Relaxed surfaces of ZrNCl (P4/nmm)

Miller indices refer to the conventional cell with roughly a = 4.0 Å, c = 8.6 Å. A slab's termination, or an adsorbate's site, needn't be the most stable one. Unless it was free, the lattice is the bulk crystal's, which may come from another functional.

A (001) slab (4 Cl, 4 N and 4 Zr atoms), relaxed in r2SCAN+rVV10:
12
Lattice="3.985 0 0 0 3.985 0 0 0 30.1162" pbc="T T F"
Cl 0.996 0.996 7.552
Zr 0.996 0.996 9.896
N 2.989 0.996 10.706
N 0.996 2.989 10.706
Zr 2.989 2.989 11.515
Cl 2.989 2.989 13.86
Cl 0.996 0.996 16.257
Zr 0.996 0.996 18.601
N 2.989 0.996 19.41
N 0.996 2.989 19.41
Zr 2.989 2.989 20.22
Cl 2.989 2.989 22.564

A (001) slab (6 Cl, 6 N and 6 Zr atoms), relaxed in r2SCAN+rVV10 with the first 6 atoms held:
18
Lattice="3.985 0 0 0 3.985 0 0 0 38.9266" pbc="T T F"
Cl 0.996 0.996 16.31
Zr 0.996 0.996 18.654
N 2.989 0.996 19.463
N 0.996 2.989 19.463
Zr 2.989 2.989 20.272
Cl 2.989 2.989 22.616
Cl 0.996 0.996 7.552
Zr 0.996 0.996 9.896
N 2.989 0.996 10.706
N 0.996 2.989 10.706
Zr 2.989 2.989 11.515
Cl 2.989 2.989 13.86
Cl 0.996 0.996 25.067
Zr 0.996 0.996 27.411
N 2.989 0.996 28.221
N 0.996 2.989 28.221
Zr 2.989 2.989 29.03
Cl 2.989 2.989 31.374
